Relaxed crystal structures

GdMgAu5 (I-4m2), relaxed in r2SCAN:
{"group": "I-4m2", "cell": {"a": 7.109, "c": 5.345}, "sites": [["Gd", "2a", 0, 0, 0], ["Mg", "2c", 0, 0.5, 0.25], ["Au", "2d", 0, 0.5, 0.75], ["Au", "8g", 0.3025, 0.3025, 0]]}

Mg2Au5 (C2/m), relaxed in r2SCAN:
{"group": "C2/m", "cell": {"a": 9.349, "b": 4.004, "c": 6.528, "beta": 97.17}, "sites": [["Mg", "4i", 0.4203, 0, 0.2777], ["Au", "2a", 0, 0, 0], ["Au", "4i", 0.287, 0, 0.8557], ["Au", "4i", 0.136, 0, 0.4286]]}

Mg3Au5 (Cmmm), relaxed in r2SCAN:
{"group": "Cmmm", "cell": {"a": 8.587, "b": 7.34, "c": 4.418}, "sites": [["Mg", "2a", 0, 0, 0], ["Mg", "4h", 0.2813, 0, 0.5], ["Au", "2b", 0.5, 0, 0], ["Au", "4e", 0.25, 0.25, 0], ["Au", "4j", 0, 0.2105, 0.5]]}

MgAu2 (Cmmm), relaxed in r2SCAN:
{"group": "Cmmm", "cell": {"a": 12.849, "b": 4.251, "c": 3.814}, "sites": [["Mg", "4g", 0.34, 0, 0], ["Au", "4h", 0.1726, 0, 0.5], ["Au", "2c", 0.5, 0, 0.5], ["Au", "2a", 0, 0, 0]]}
